Relaxed structures: Fm-3m ZrC(100) on Pm-3m CoGa(110)

6 cells of ZrC(100) on 6 of CoGa(110), with [011] along [1-12]; the film is strained by +4.4% and −1.6% in the plane and −0.5% along its normal. The learned potential PET-MAD placed the film on the substrate, for up to three pairs of terminations. DFT then relaxed up to 6 Å on each side of the interface, with the rest of the substrate held and the rest of the film rigid, and the same atoms of each slab alone.

The interface (30 C, 36 Co, 36 Ga and 30 Zr atoms), relaxed in r2SCAN+rVV10:
132
Lattice="5.6716 4.0104 0 -5.6716 8.0208 0 0 0 35.84" pbc="T T F"
Ga -1.42 4.011 7.037
Ga 1.416 4.011 7.037
Ga 4.252 4.011 7.037
Ga -4.256 8.021 7.037
Ga -1.42 8.021 7.037
Ga 1.416 8.021 7.037
Co -0.001 2.005 7.323
Co 2.835 2.005 7.323
Co -2.837 6.016 7.323
Co -0.001 6.016 7.323
Co 2.835 6.016 7.323
Co -0.001 10.026 7.323
Ga 1.417 2.003 9.211
Co -0.001 4.008 9.246
Co 2.835 4.008 9.246
Ga -1.419 6.014 9.211
Ga 1.417 6.014 9.211
Ga 4.253 6.014 9.211
Co -2.837 8.018 9.246
Co -0.001 8.018 9.246
Co 2.835 8.018 9.246
Ga -1.419 10.024 9.211
Ga 1.417 10.024 9.211
Co -0.001 12.028 9.246
Co 0.001 2.005 11.226
Co 2.836 2.005 11.226
Ga -1.418 4.01 11.204
Ga 1.418 4.01 11.204
Ga 4.253 4.01 11.204
Co -2.835 6.015 11.226
Co 0 6.015 11.226
Co 2.836 6.015 11.226
Ga -4.254 8.021 11.204
Ga -1.418 8.021 11.204
Ga 1.418 8.021 11.204
Co 0 10.025 11.226
Ga 1.419 2.005 13.183
Co -0.001 4.01 13.208
Co 2.858 4.009 13.212
Co 5.65 4.01 13.213
Ga -1.418 6.015 13.23
Ga 1.435 6.018 13.212
Ga 4.227 6.024 13.216
Co -2.834 8.019 13.209
Co 0.027 8.017 13.238
Co 2.809 8.023 13.238
Ga -1.391 10.016 13.216
Ga 1.401 10.022 13.212
Co -0.003 2.014 15.124
Co -2.831 10.015 15.125
Ga -1.469 4.015 15.202
Ga 1.486 4.015 15.197
Co -2.921 5.988 15.179
Co 0.086 6.041 15.179
Ga -4.322 8.014 15.197
Ga -1.365 8.014 15.202
Ga 4.255 4.009 15.292
Co 2.803 6.03 15.26
Co 0.034 10.009 15.261
Ga 1.418 8.02 15.543
Co 0.05 4.025 16.985
Ga -1.417 6.014 16.987
Co -2.884 8.002 16.984
Ga -1.31 1.962 17.139
Ga 1.42 2.004 17.134
Ga -1.525 10.066 17.141
Co 0.028 0.06 17.401
Co 2.81 3.949 17.396
Co -2.458 3.881 17.642
Ga -4.148 6.002 17.573
Ga 1.315 6.025 17.572
Co -0.376 8.146 17.643
C 0.017 0.935 19.47
C 2.823 3.064 19.468
C -1.948 3.704 19.542
C -0.882 8.318 19.544
Zr 0.499 3.376 19.564
Zr -3.329 8.644 19.563
Zr 3.303 5.355 19.669
C 0.96 5.696 19.658
Zr -1.415 6.011 19.67
C -3.791 6.324 19.658
Zr 1.421 8.016 19.747
Zr -0.461 10.676 19.671
Zr 0.009 1.001 21.9
Zr 2.832 2.999 21.901
C 0.477 3.33 21.861
Zr -1.873 3.67 21.917
C 3.328 5.336 21.904
Zr 0.949 5.674 21.936
C -1.415 6.01 21.907
Zr -3.778 6.347 21.936
Zr -0.958 8.35 21.917
C -3.307 8.691 21.862
C -0.487 10.695 21.904
C 1.421 8.015 21.953
C 0.003 0.997 24.249
C 2.839 3.003 24.249
Zr 0.475 3.337 24.249
C -1.888 3.671 24.249
Zr 3.311 5.342 24.249
C 0.948 5.676 24.249
Zr -1.415 6.01 24.249
C -3.778 6.345 24.249
Zr 1.421 8.016 24.249
C -0.942 8.35 24.249
Zr -3.306 8.684 24.249
Zr -0.47 10.689 24.249
Zr 0.001 0.999 26.557
Zr 2.837 3.004 26.557
C 0.473 3.335 26.591
Zr -1.89 3.672 26.557
C 3.309 5.34 26.591
Zr 0.946 5.677 26.557
C -1.418 6.009 26.591
Zr -3.78 6.346 26.557
C 1.418 8.014 26.591
Zr -0.944 8.351 26.557
C -3.308 8.682 26.591
C -0.472 10.688 26.591
Zr 0.472 3.336 28.83
Zr 3.308 5.341 28.83
Zr -1.419 6.009 28.83
Zr 1.417 8.014 28.83
Zr -3.309 8.683 28.83
Zr -0.473 10.688 28.83
C 0.003 0.994 28.901
C 2.839 2.999 28.901
C -1.887 3.668 28.901
C 0.948 5.673 28.901
C -3.778 6.341 28.901
C -0.942 8.347 28.901

The strained slab of Fm-3m ZrC(100) alone (30 C and 30 Zr atoms), relaxed in r2SCAN+rVV10:
60
Lattice="5.6716 4.0104 0 -5.6716 8.0208 0 0 0 22.4" pbc="T T F"
C 0.006 0.992 6.553
C 2.842 2.997 6.553
Zr 0.478 3.332 6.607
C -1.884 3.665 6.553
Zr 3.314 5.337 6.607
C 0.952 5.671 6.553
Zr -1.412 6.005 6.607
C -3.775 6.339 6.553
Zr 1.424 8.011 6.607
C -0.939 8.344 6.553
Zr -3.303 8.679 6.607
Zr -0.467 10.684 6.607
C 0.478 3.332 8.844
C 3.314 5.338 8.844
C -1.412 6.006 8.844
C 1.424 8.011 8.844
C -3.303 8.68 8.844
C -0.467 10.685 8.844
Zr 0.006 0.993 8.872
Zr 2.842 2.999 8.872
Zr -1.885 3.667 8.872
Zr 0.951 5.672 8.872
Zr -3.775 6.34 8.872
Zr -0.939 8.346 8.872
C 0.006 0.993 11.201
C 2.842 2.999 11.201
Zr 0.479 3.333 11.201
C -1.885 3.667 11.201
Zr 3.314 5.338 11.201
C 0.951 5.672 11.201
Zr -1.412 6.006 11.201
C -3.775 6.341 11.201
Zr 1.424 8.012 11.201
C -0.939 8.346 11.201
Zr -3.302 8.68 11.201
Zr -0.467 10.685 11.201
Zr 0.004 0.995 13.509
Zr 2.84 3 13.509
C 0.476 3.331 13.544
Zr -1.886 3.668 13.509
C 3.312 5.336 13.544
Zr 0.949 5.673 13.509
C -1.414 6.005 13.544
Zr -3.777 6.342 13.509
C 1.421 8.01 13.544
Zr -0.941 8.347 13.509
C -3.305 8.678 13.544
C -0.469 10.683 13.544
Zr 0.475 3.332 15.783
Zr 3.311 5.337 15.783
Zr -1.415 6.005 15.783
Zr 1.42 8.01 15.783
Zr -3.306 8.679 15.783
Zr -0.47 10.684 15.783
C 0.006 0.99 15.853
C 2.842 2.995 15.853
C -1.884 3.664 15.853
C 0.952 5.669 15.853
C -3.775 6.337 15.853
C -0.939 8.342 15.853
